Relaxed structures from a DFT study of interstitial H in amorphous InGaZnO4 (cooled at 3 K/ps)

They can include metastable forms and reference structures, such as a clean host or a free molecule. Learned potentials proposed many of the starting structures, and made any amorphous part.

A periodic cell (Ga24HIn24O96Zn24, charge -1), relaxed in r2SCAN:
169
Lattice="12.8569 0 0 0 12.8569 0 0 0 12.8569" pbc="T T T"
O 9.793 8.963 0.046
Ga 9.749 7.133 0.068
O 3.747 12.669 0.066
Ga 2.467 1.217 0.275
In 8.053 2.846 0.291
O 1.047 12.763 0.435
Zn 2.323 11.201 0.452
Zn 10.023 12.782 0.496
O 6.475 4.42 0.729
Zn 0.065 6.858 0.83
O 6.551 9.26 0.836
O 8.094 6.75 0.871
In 5.528 0.558 1.008
Ga 4.718 4.023 1.048
O 11.083 6.31 1.039
O 3.943 7.134 0.985
O 0.105 8.768 1.052
Zn 4.238 9.053 1.117
O 4.153 2.205 1.199
Zn 0.356 3.69 1.154
O 1.177 5.421 1.443
Zn 7.422 11.022 1.42
In 11.001 10.058 1.466
O 1.488 2.159 1.676
O 9.284 3.934 1.694
O 7.163 1.617 1.768
O 9.247 11.481 1.857
O 11.141 0.712 2.056
O 2.759 10.248 2.112
Zn 10.445 2.486 2.247
O 5.918 11.823 2.322
In 0.286 0.283 2.378
In 7.819 5.227 2.407
Ga 6.67 8.178 2.356
O 4.03 4.522 2.665
Ga 10.998 5.434 2.678
O 12.734 11.035 2.723
O 11.874 3.783 2.816
In 1.143 9.154 2.838
O 4.959 8.815 2.95
In 3.022 2.614 3.092
O 6.321 6.522 3.112
In 4.161 6.699 3.1
Ga 1.248 5.74 3.218
O 8.064 8.958 3.227
O 3.387 0.174 3.403
O 10.861 9.251 3.412
In 4.34 11.014 3.358
Zn 9.607 12.68 3.373
Ga 7.382 2.155 3.484
O 2.168 7.322 3.454
O 9.513 6.019 3.647
O 12.398 6.334 3.694
O 9.163 1.746 3.785
O 7.061 3.908 3.886
O 1.708 4.17 4.111
Zn 9.642 7.966 4.07
O 0.793 1.292 4.28
Ga 7.685 10.049 4.617
O 6.331 1.215 4.661
In 11.81 10.59 4.667
Zn 12.765 3.617 4.758
O 8.406 11.732 4.797
O 10.967 12.511 4.831
Zn 6.135 5.239 4.961
O 0.532 9.037 4.98
O 5.899 10.602 4.961
In 2.537 0.32 5.234
O 3.627 2.478 5.188
O 4.271 5.913 5.152
O 3.296 10.59 5.314
O 0.765 11.816 5.376
Ga 12.39 0.604 5.522
Zn 9.678 2.394 5.47
Zn 3.007 4.398 5.558
Zn 9.569 5.73 5.671
In 12.615 7.05 5.725
O 11.694 2.37 5.784
Ga 5.358 2.226 5.852
O 10.581 7.409 5.892
Ga 1.6 10.273 5.929
In 6.635 12.311 5.921
O 8.362 8.961 5.954
O 7.577 6.105 6.101
O 0.071 5.035 6.234
O 5.467 8.148 6.186
Ga 4.655 9.789 6.354
Zn 9.702 12.068 6.444
O 5.793 3.859 6.55
O 9.495 4.005 6.478
Ga 4.149 6.812 6.821
Ga 7.154 7.77 6.784
O 11.073 10.589 6.793
O 3.091 8.369 7.015
O 5.821 0.948 7.146
O 9.55 1.163 7.086
Zn 10.017 8.935 7.1
O 2.81 0.293 7.256
O 12.33 0.296 7.413
O 2.956 5.117 7.368
In 7.702 4.431 7.512
O 8.014 11.761 7.515
O 5.258 10.987 7.611
O 0.952 10.204 7.658
O 0.438 7.299 7.842
In 11.215 2.299 7.874
Zn 4.589 4.063 8.148
In 0.929 4.944 8.135
O 5.33 6.199 8.143
Zn 1.285 0.938 8.205
Ga 1.696 8.56 8.199
Ga 12.316 11.374 8.156
In 7.892 0.877 8.411
O 0.414 2.71 8.505
O 7.362 8.382 8.495
In 4.498 0.262 8.628
O 7.386 2.831 8.732
O 8.648 5.684 8.836
O 10.123 8.305 8.907
In 6.928 10.513 8.935
O 4.001 2.341 9.009
Zn 11.761 7.377 9.317
O 0.964 12.298 9.454
Ga 8.598 7.369 9.56
O 10.601 3.123 9.722
O 12.27 5.552 9.651
O 2.392 9.21 9.74
O 6.474 12.6 9.703
O 11.465 11.166 9.751
Ga 5.428 6.275 9.966
Ga 2.138 11.027 10.019
O 1.802 4.522 10.117
O 8.938 0.692 10.2
O 5.327 4.429 10.17
Zn 9.711 4.802 10.246
O 3.726 11.922 10.168
Zn 6.797 3.14 10.501
O 8.398 9.965 10.514
In 0.375 2.715 10.648
O 5.632 9.862 10.558
In 3.517 3.401 10.737
Zn 3.997 8.821 10.745
Ga 10.211 1.761 10.938
O 3.972 6.935 10.867
O 6.882 7.042 10.879
O 12.04 8.405 10.921
In 10.445 9.768 10.925
O 11.959 1.148 10.953
Ga 0.505 5.486 11.126
O 9.571 6.659 11.137
Ga 7.476 0.103 11.325
O 8.258 4.11 11.442
In 12.632 12.135 11.392
O 2.174 1.991 11.495
Ga 4.76 11.375 11.626
O 1.279 10.674 11.66
In 7.139 9.003 11.791
O 6.641 1.724 11.883
Zn 0.691 8.863 11.916
O 1.374 6.87 12.001
O 12.72 4.078 12.153
Zn 7.386 5.665 12.22
H 8.625 12.345 12.347
Ga 3.147 6.323 12.445
O 3.769 9.955 12.368
O 3.597 4.539 12.515
O 6.328 11.875 12.453
O 11.146 11.291 12.573
O 9.831 1.803 12.722

A periodic cell (Ga24HIn24O96Zn24, charge -1), relaxed in HSE06:
169
Lattice="12.8569 0 0 0 12.8569 0 0 0 12.8569" pbc="T T T"
Ga 9.787 7.114 0.037
O 9.875 8.938 0.055
O 3.721 12.68 0.14
Ga 2.451 1.223 0.31
In 8.017 2.825 0.263
Zn 2.304 11.221 0.484
O 1.024 12.785 0.455
Zn 10.017 12.784 0.481
O 6.466 4.425 0.708
O 8.134 6.73 0.809
Zn 0.087 6.853 0.816
O 6.586 9.261 0.828
Ga 4.723 4.024 1.046
O 11.109 6.283 1.024
O 3.933 7.144 0.976
O 0.127 8.758 1.061
Zn 4.188 9.058 1.124
In 5.462 0.519 1.153
Zn 0.336 3.694 1.168
O 4.146 2.218 1.257
Zn 7.425 11.045 1.391
O 1.16 5.411 1.472
In 11.008 10.071 1.463
O 1.484 2.172 1.7
O 9.202 3.878 1.679
O 7.12 1.619 1.762
O 9.256 11.494 1.839
O 11.134 0.743 2.055
O 2.748 10.241 2.129
Zn 10.421 2.512 2.274
In 0.253 0.283 2.378
In 7.817 5.257 2.356
Ga 6.644 8.232 2.377
O 5.933 11.771 2.383
O 4.009 4.56 2.642
Ga 11.037 5.49 2.697
O 12.732 11.037 2.715
O 11.843 3.813 2.843
In 1.139 9.153 2.843
O 4.941 8.837 2.955
In 2.993 2.693 3.091
O 6.314 6.553 3.054
In 4.164 6.708 3.084
Ga 1.256 5.759 3.233
O 8.037 8.978 3.264
O 3.46 0.1 3.448
O 2.181 7.332 3.434
O 10.858 9.282 3.402
In 4.338 10.973 3.404
Zn 9.621 12.691 3.362
Ga 7.406 2.218 3.45
O 9.512 6.049 3.595
O 12.416 6.355 3.726
O 9.16 1.754 3.798
O 7.044 3.959 3.833
Zn 9.639 7.994 4.042
O 1.693 4.192 4.133
O 0.804 1.249 4.268
O 6.373 1.282 4.649
Ga 7.671 10.053 4.664
In 11.82 10.594 4.659
Zn 12.736 3.661 4.794
O 8.429 11.725 4.79
O 10.984 12.509 4.824
Zn 6.13 5.249 4.95
O 0.528 9.031 4.971
O 5.906 10.641 5.04
O 3.628 2.488 5.142
O 4.268 5.935 5.144
In 2.541 0.299 5.216
O 3.296 10.556 5.345
O 0.77 11.796 5.376
Ga 12.405 0.59 5.52
Zn 9.704 2.372 5.497
Zn 3.025 4.406 5.559
Zn 9.518 5.756 5.616
Ga 5.344 2.228 5.837
O 11.723 2.356 5.821
In 12.599 7.058 5.761
In 6.691 12.388 5.844
O 10.572 7.412 5.856
Ga 1.597 10.252 5.932
O 8.343 8.961 5.982
O 7.546 6.123 6.095
O 5.452 8.177 6.194
O 0.067 5.053 6.262
O 9.432 4.027 6.388
Ga 4.652 9.814 6.413
Zn 9.704 12.053 6.447
O 5.773 3.857 6.538
Ga 4.147 6.827 6.815
Ga 7.125 7.775 6.801
O 11.073 10.586 6.782
O 3.076 8.354 7.042
O 5.786 0.915 7.101
O 9.575 1.141 7.105
Zn 10.017 8.924 7.083
O 2.824 0.304 7.229
O 12.35 0.269 7.414
O 2.951 5.091 7.373
In 7.701 4.429 7.478
O 7.973 11.77 7.492
O 0.937 10.192 7.651
O 5.185 10.941 7.739
O 0.436 7.315 7.842
In 11.265 2.205 7.911
Zn 4.58 4.035 8.146
In 0.941 4.921 8.143
O 5.323 6.229 8.126
Zn 1.313 0.908 8.212
Ga 1.692 8.569 8.22
Ga 12.316 11.347 8.154
In 7.899 0.859 8.414
O 0.434 2.678 8.534
O 7.351 8.391 8.504
In 4.511 0.212 8.611
O 7.381 2.812 8.666
O 8.607 5.683 8.822
O 10.137 8.269 8.87
O 4.024 2.295 9.027
In 6.921 10.51 8.953
Zn 11.771 7.361 9.327
Ga 8.61 7.378 9.543
O 0.974 12.282 9.467
O 12.328 5.545 9.648
O 10.587 3.103 9.686
O 11.458 11.16 9.746
O 6.491 12.583 9.704
O 2.392 9.236 9.751
Ga 5.423 6.273 9.941
O 5.313 4.428 10.123
O 1.833 4.485 10.114
Ga 2.156 11.043 10.071
O 8.938 0.691 10.188
Zn 9.686 4.789 10.208
O 3.733 11.954 10.217
Zn 6.815 3.153 10.439
O 8.416 9.853 10.516
O 5.656 9.885 10.61
In 0.411 2.684 10.667
In 3.542 3.369 10.736
Zn 4.009 8.851 10.744
O 11.958 1.148 10.939
Ga 10.205 1.762 10.922
O 3.995 6.96 10.862
O 6.874 7.02 10.866
O 12.059 8.43 10.899
In 10.455 9.762 10.938
Ga 0.549 5.451 11.122
O 9.595 6.658 11.104
Ga 7.455 0.134 11.332
O 8.266 4.097 11.417
In 12.616 12.131 11.375
O 2.196 1.992 11.527
O 1.266 10.692 11.688
Ga 4.766 11.396 11.666
O 6.653 1.766 11.82
In 7.129 8.939 11.79
Zn 0.686 8.869 11.93
O 1.39 6.842 12.001
O 12.749 4.054 12.145
Zn 7.4 5.644 12.192
H 8.604 12.276 12.286
Ga 3.178 6.322 12.423
O 3.763 9.978 12.375
O 3.628 4.539 12.493
O 6.291 11.959 12.51
O 11.15 11.295 12.567
O 9.795 1.779 12.691

A periodic cell (Ga24HIn24O96Zn24, charge -1), relaxed in r2SCAN:
169
Lattice="12.8569 0 0 0 12.8569 0 0 0 12.8569" pbc="T T T"
Ga 9.859 6.912 0.057
O 3.724 12.678 0.149
In 7.916 2.973 0.233
O 10.072 8.818 0.218
Ga 2.449 1.224 0.3
O 6.048 8.041 0.389
H 9.179 9.174 0.427
O 1.033 12.754 0.439
Zn 2.303 11.178 0.475
Zn 10.182 12.845 0.554
O 6.429 4.571 0.783
Zn 0.191 6.84 0.851
Ga 4.707 4.024 1.042
O 8.29 6.71 0.986
Zn 4.222 8.888 0.965
O 11.221 6.211 1.059
O 3.421 7.14 1.084
O 0.176 8.755 1.092
Zn 0.274 3.671 1.201
In 5.428 0.47 1.274
O 4.124 2.216 1.255
O 1.163 5.346 1.525
In 11.231 10.138 1.525
Zn 7.688 10.845 1.514
O 7.057 1.681 1.713
O 1.468 2.163 1.698
O 9.209 3.844 1.668
O 9.454 11.566 1.872
O 11.245 0.87 2
Ga 6.641 8.06 2.141
O 2.756 10.208 2.097
O 6.036 11.6 2.232
Zn 10.429 2.552 2.326
In 0.323 0.302 2.394
In 7.884 5.223 2.471
O 4.006 4.564 2.647
Ga 11.112 5.54 2.78
O 4.966 8.773 2.837
O 12.784 11.042 2.756
O 11.848 3.829 2.922
In 1.236 9.08 2.898
O 7.918 9.176 2.867
In 2.978 2.708 3.093
In 4.181 6.709 3.094
O 6.364 6.518 3.164
Ga 1.307 5.743 3.273
In 4.394 10.863 3.299
O 3.566 0.041 3.364
Ga 7.404 2.165 3.422
O 10.798 9.296 3.435
Zn 9.633 12.689 3.425
O 2.212 7.299 3.638
O 9.574 6.039 3.698
O 9.169 1.733 3.784
O 12.478 6.407 3.76
O 7.119 3.891 3.931
O 1.699 4.166 4.179
Zn 9.649 7.988 4.155
O 0.872 1.231 4.287
Ga 7.629 10.028 4.454
O 6.357 1.192 4.578
In 11.816 10.573 4.702
Zn 12.741 3.663 4.82
O 8.402 11.685 4.77
O 10.993 12.516 4.833
Zn 6.143 5.237 4.949
O 5.887 10.593 4.934
O 0.529 9.025 5.011
In 2.605 0.203 5.149
O 3.662 2.463 5.126
O 4.276 5.878 5.139
O 3.271 10.578 5.299
O 0.757 11.774 5.4
Ga 12.433 0.589 5.537
Zn 9.675 2.397 5.465
Zn 3.045 4.366 5.586
O 8.386 8.804 5.633
Zn 9.648 5.723 5.742
Ga 5.406 2.241 5.759
O 11.705 2.346 5.772
In 12.681 7.066 5.812
In 6.634 12.298 5.87
O 10.643 7.39 5.957
O 5.44 8.16 6.027
Ga 1.602 10.241 5.981
O 7.619 6.076 6.054
O 0.038 5.027 6.297
Ga 4.628 9.779 6.339
Zn 9.693 12.059 6.441
O 5.807 3.854 6.541
O 9.574 3.982 6.555
Ga 7.109 7.744 6.667
Ga 4.144 6.835 6.765
O 11.026 10.568 6.788
O 3.085 8.393 7.01
O 5.81 0.959 7.06
O 9.529 1.158 7.073
Zn 9.948 8.899 7.082
O 2.744 0.265 7.19
O 12.308 0.278 7.409
O 2.975 5.12 7.38
In 7.727 4.512 7.534
O 7.987 11.761 7.506
O 5.213 10.982 7.59
O 0.917 10.165 7.699
In 11.141 2.417 7.85
O 0.521 7.247 7.915
O 5.417 6.398 8.035
Zn 4.547 3.985 8.082
Ga 12.29 11.365 8.135
Zn 1.238 0.928 8.175
In 0.949 4.931 8.173
In 7.84 0.916 8.336
O 7.459 8.536 8.26
Ga 1.734 8.553 8.273
In 4.417 0.269 8.522
O 0.336 2.689 8.543
O 7.432 2.887 8.726
O 8.671 5.828 8.81
O 3.88 2.314 8.942
O 10.152 8.319 8.886
In 6.894 10.509 8.903
Zn 11.692 7.282 9.35
O 0.932 12.301 9.473
O 6.309 12.732 9.535
Ga 8.484 7.548 9.644
O 10.41 3.074 9.731
O 12.224 5.473 9.656
O 2.515 9.261 9.745
O 11.382 11.243 9.71
Ga 5.417 6.35 9.859
O 5.197 4.498 9.954
Ga 2.137 11.046 10.046
O 1.778 4.473 10.139
O 3.662 12.04 10.18
O 8.738 0.559 10.252
Zn 9.643 4.888 10.252
Zn 6.84 3.532 10.414
O 8.415 9.519 10.499
O 5.699 10.074 10.611
In 0.345 2.636 10.68
In 3.53 3.354 10.711
O 6.891 7.041 10.698
In 10.47 9.697 10.746
O 12.124 8.468 10.831
Zn 4.149 8.893 10.786
Ga 10.069 1.672 10.9
O 3.987 7.003 10.853
Ga 7.067 0.52 11.114
O 11.841 1.143 11.066
Ga 0.453 5.407 11.135
O 9.75 6.729 11.114
In 12.593 12.112 11.366
O 2.167 1.975 11.513
O 8.192 4.382 11.521
Ga 4.71 11.556 11.633
O 6.426 2.121 11.713
O 1.255 10.661 11.671
Zn 0.729 8.825 11.925
O 1.323 6.807 11.964
O 12.684 4.008 12.178
In 7.108 9.584 12.167
O 6.302 12.251 12.345
Zn 7.128 6.035 12.362
Ga 3.14 6.314 12.376
O 3.819 10.063 12.364
O 3.656 4.544 12.455
O 11.09 11.27 12.54
O 9.457 1.581 12.623

A periodic cell (Ga24HIn24O96Zn24, charge -1), relaxed in HSE06:
169
Lattice="12.8569 0 0 0 12.8569 0 0 0 12.8569" pbc="T T T"
Ga 9.883 6.91 0.034
In 7.915 2.938 0.219
O 10.106 8.805 0.23
O 3.737 12.69 0.188
Ga 2.47 1.234 0.332
O 6.042 8.191 0.423
H 9.216 9.165 0.413
Zn 2.302 11.197 0.487
O 1.053 12.775 0.464
Zn 10.214 0 0.57
O 6.436 4.545 0.738
O 8.293 6.683 0.9
Zn 0.199 6.836 0.851
Ga 4.717 4.025 1.027
Zn 4.206 8.919 0.968
O 11.228 6.2 1.052
O 3.446 7.149 1.064
O 0.182 8.75 1.104
Zn 0.28 3.674 1.219
In 5.434 0.46 1.315
O 4.135 2.222 1.287
In 11.239 10.148 1.529
Zn 7.731 10.868 1.543
O 1.151 5.348 1.552
O 7.06 1.672 1.715
O 1.486 2.176 1.723
O 9.151 3.81 1.68
O 9.497 11.586 1.899
O 11.268 0.91 2
O 2.758 10.212 2.103
Ga 6.592 8.126 2.167
O 6.052 11.596 2.263
In 0.319 0.304 2.391
Zn 10.423 2.577 2.358
In 7.857 5.257 2.407
O 4.005 4.591 2.619
Ga 11.108 5.572 2.785
O 12.793 11.045 2.758
O 4.931 8.791 2.885
In 1.24 9.094 2.894
O 7.905 9.175 2.922
O 11.824 3.858 2.952
In 2.978 2.772 3.09
O 6.337 6.541 3.109
In 4.162 6.72 3.074
Ga 1.285 5.756 3.294
In 4.4 10.856 3.316
Ga 7.439 2.23 3.396
O 10.806 9.318 3.431
Zn 9.652 12.714 3.441
O 3.625 12.854 3.418
O 9.544 6.091 3.633
O 2.201 7.31 3.6
O 9.18 1.751 3.809
O 12.464 6.407 3.791
O 7.085 3.945 3.868
Zn 9.608 8.035 4.118
O 1.685 4.182 4.191
O 0.879 1.178 4.285
Ga 7.606 10.037 4.501
O 6.402 1.266 4.571
In 11.827 10.569 4.7
O 8.414 11.686 4.768
O 11.008 12.505 4.843
Zn 12.715 3.695 4.856
Zn 6.128 5.261 4.929
O 0.521 9.01 5.002
O 5.887 10.645 4.99
In 2.6 0.163 5.143
O 3.665 2.488 5.089
O 4.259 5.91 5.13
O 3.258 10.571 5.311
O 0.754 11.744 5.43
Ga 12.448 0.566 5.537
Zn 9.71 2.386 5.509
Zn 3.048 4.382 5.584
Ga 5.392 2.256 5.745
Zn 9.568 5.763 5.661
O 8.361 8.814 5.664
O 11.74 2.328 5.827
In 12.644 7.066 5.838
In 6.678 12.382 5.793
O 10.62 7.396 5.925
O 5.413 8.203 6.044
Ga 1.599 10.195 5.987
O 7.562 6.109 6.057
O 0.053 5.044 6.318
O 9.48 4.028 6.429
Ga 4.615 9.817 6.361
Zn 9.682 12.029 6.448
O 5.787 3.863 6.531
Ga 7.067 7.761 6.697
Ga 4.123 6.862 6.754
O 11.021 10.559 6.786
O 5.778 0.941 7.018
O 3.031 8.388 6.997
O 9.55 1.124 7.098
Zn 9.941 8.88 7.075
O 2.765 0.279 7.169
O 12.323 0.254 7.422
O 2.963 5.103 7.384
In 7.73 4.506 7.495
O 7.934 11.77 7.483
O 0.894 10.136 7.695
O 5.121 10.946 7.688
In 11.234 2.218 7.913
O 0.505 7.246 7.928
O 5.38 6.452 8.034
Zn 4.53 3.963 8.076
Ga 12.294 11.329 8.13
Zn 1.284 0.889 8.2
In 0.95 4.921 8.184
In 7.842 0.904 8.337
Ga 1.721 8.546 8.293
O 7.441 8.553 8.28
In 4.425 0.243 8.51
O 0.38 2.636 8.592
O 7.421 2.872 8.669
O 8.643 5.812 8.798
O 10.148 8.289 8.874
In 6.842 10.512 8.887
O 3.895 2.287 8.959
Zn 11.691 7.259 9.363
O 0.937 12.258 9.473
O 6.311 12.737 9.522
Ga 8.473 7.535 9.647
O 10.415 3.016 9.682
O 12.247 5.452 9.665
O 2.52 9.263 9.748
O 11.371 11.224 9.698
Ga 5.404 6.341 9.848
O 5.198 4.491 9.932
O 1.793 4.458 10.135
Ga 2.157 11.038 10.084
O 8.729 0.556 10.249
Zn 9.655 4.858 10.198
O 3.662 12.06 10.2
Zn 6.844 3.503 10.368
O 8.433 9.455 10.52
O 5.728 10.098 10.64
In 0.38 2.602 10.715
In 3.541 3.349 10.704
O 6.888 6.991 10.686
In 10.467 9.666 10.707
O 12.128 8.476 10.818
Zn 4.175 8.908 10.789
Ga 10.07 1.658 10.894
O 3.997 7.015 10.853
O 11.849 1.121 11.035
Ga 7.056 0.515 11.107
Ga 0.476 5.378 11.138
O 9.764 6.694 11.095
In 12.572 12.085 11.34
O 2.197 1.983 11.544
O 8.233 4.304 11.477
O 6.437 2.121 11.689
O 1.239 10.668 11.685
Ga 4.706 11.571 11.652
Zn 0.709 8.829 11.942
O 1.324 6.785 11.969
O 12.711 3.981 12.181
In 7.155 9.652 12.191
Zn 7.227 5.933 12.272
O 3.794 10.086 12.348
O 3.671 4.547 12.439
Ga 3.154 6.318 12.366
O 6.284 12.28 12.353
O 9.47 1.57 12.61
O 11.111 11.276 12.557

A periodic cell (Ga24HIn24O96Zn24, charge -1), relaxed in r2SCAN:
169
Lattice="12.8569 0 0 0 12.8569 0 0 0 12.8569" pbc="T T T"
Ga 2.361 1.19 0.219
O 3.687 12.659 0.214
In 7.855 2.869 0.298
Ga 9.887 7.573 0.292
O 0.998 12.634 0.447
Zn 2.308 11.091 0.497
Zn 10.133 12.776 0.604
O 6.449 4.521 0.721
O 6.621 9.254 0.725
Zn 0.084 6.815 0.786
Ga 4.67 4.088 0.89
O 3.822 7.105 0.89
O 3.983 2.326 1.016
O 11.082 6.292 0.996
Zn 4.333 8.963 0.995
In 11.763 9.934 1
Zn 0.23 3.654 1.093
O 8.157 6.894 1.06
O 0.546 8.631 1.146
Zn 7.073 11.117 1.221
O 1.138 5.333 1.429
O 10.002 8.976 1.534
O 1.329 2.119 1.583
In 5.049 0.589 1.665
O 9.146 3.779 1.703
O 6.848 1.685 1.806
H 9.274 10.678 1.814
O 8.914 11.597 1.799
O 11.083 0.72 2.12
Ga 6.884 8.08 2.206
O 2.815 10.272 2.238
In 0.241 0.236 2.381
Zn 10.385 2.495 2.393
In 7.906 5.23 2.472
O 5.749 11.701 2.457
O 4.031 4.543 2.553
Ga 11.096 5.55 2.711
O 12.645 10.913 2.679
O 11.8 3.823 2.842
O 5.065 8.653 2.794
In 2.906 2.728 2.951
In 4.261 6.63 3.031
In 1.334 9.059 2.996
O 6.401 6.492 3.143
O 3.4 0.62 3.201
Ga 1.312 5.721 3.178
Zn 9.834 8.334 3.41
O 7.983 8.98 3.358
Ga 7.34 2.195 3.479
O 2.298 7.224 3.54
In 4.452 10.54 3.529
Zn 9.524 12.63 3.499
O 9.613 6.24 3.603
O 12.493 6.432 3.663
O 9.091 1.684 3.819
O 7.156 3.938 3.988
O 1.737 4.15 4.063
O 0.723 1.369 4.207
In 11.394 10.187 4.501
O 6.278 1.204 4.626
Zn 12.795 3.411 4.694
O 10.988 12.293 4.775
O 0.473 9.038 4.949
Ga 7.625 9.894 4.861
O 8.369 11.63 4.859
Zn 6.215 5.319 5.019
In 2.584 0.479 5.106
O 4.334 5.916 5.14
O 5.877 10.549 5.103
O 3.647 2.52 5.219
O 0.929 11.939 5.188
O 3.253 10.462 5.343
Ga 12.393 0.426 5.437
Zn 9.647 2.452 5.474
Zn 3.092 4.409 5.48
Zn 9.527 5.958 5.608
O 11.634 2.195 5.725
In 12.671 6.911 5.735
Ga 5.38 2.265 5.84
Ga 1.481 10.345 5.868
In 6.583 12.312 5.911
O 0.13 4.809 6.124
O 7.574 6.192 6.238
O 5.388 8.211 6.232
O 9.506 4.129 6.336
O 8.176 8.963 6.324
O 10.75 7.235 6.373
Zn 9.65 12.016 6.459
O 5.877 3.867 6.587
Ga 4.416 9.726 6.649
Ga 4.101 6.813 6.822
O 10.948 10.554 6.85
O 2.818 0.245 7.146
O 5.825 0.994 7.146
O 9.491 1.139 7.061
Ga 6.928 7.732 7.115
O 3.004 8.316 7.116
Zn 9.97 8.88 7.081
O 3.1 5.068 7.345
O 12.344 0.159 7.362
In 7.827 4.496 7.508
O 7.933 11.818 7.546
O 0.85 10.181 7.564
O 0.633 6.964 7.689
O 5.163 11.024 7.713
In 11.255 2.088 7.814
In 1.076 4.802 7.957
Zn 1.309 0.839 8.146
Zn 4.619 3.916 8.097
O 5.44 6.466 8.132
Ga 12.236 11.238 8.089
In 7.822 0.945 8.386
Ga 1.576 8.579 8.387
O 0.387 2.592 8.47
In 4.418 0.242 8.592
O 7.559 2.939 8.779
O 7.333 8.416 8.816
O 3.816 2.314 8.935
Zn 11.83 7.289 8.918
O 8.714 5.689 9.033
O 10.189 8.38 9.012
In 6.903 10.653 9.012
O 2.811 9.602 9.391
Ga 8.705 7.402 9.589
O 0.991 12.385 9.558
O 6.309 12.761 9.639
O 10.621 2.851 9.712
O 0.255 8.504 9.683
O 11.458 11.21 9.733
O 1.525 4.522 10.013
O 5.178 4.45 9.985
O 11.642 5.663 9.978
Ga 5.22 6.313 9.95
Ga 2.2 11.133 10.105
Zn 9.915 4.658 10.22
O 8.772 0.519 10.254
O 3.701 12.172 10.361
Zn 6.892 3.547 10.451
In 0.205 2.606 10.605
O 5.625 10.03 10.63
In 3.371 3.382 10.654
O 3.673 7.045 10.676
Zn 4.01 8.935 10.705
In 10.314 9.807 10.702
O 8.328 10.365 10.663
Ga 10.083 1.564 10.971
Ga 0.221 5.422 11.077
O 6.444 6.946 11.145
Ga 7.155 0.418 11.224
O 11.836 1.102 11.298
In 12.632 12.086 11.36
O 2.04 1.986 11.455
O 8.423 4.311 11.522
O 8.966 7.7 11.462
Zn 0.502 8.691 11.532
In 7.127 8.909 11.611
O 6.535 2.081 11.683
O 1.215 10.536 11.653
Ga 4.771 11.523 11.743
O 1.171 6.765 11.927
O 12.562 3.978 12.112
O 11.397 8.615 12.095
O 3.561 4.614 12.34
Zn 7.447 5.824 12.339
Ga 3.01 6.378 12.306
O 3.794 10.033 12.402
O 11.012 11.347 12.52
O 6.39 12.153 12.492
O 9.364 1.478 12.667
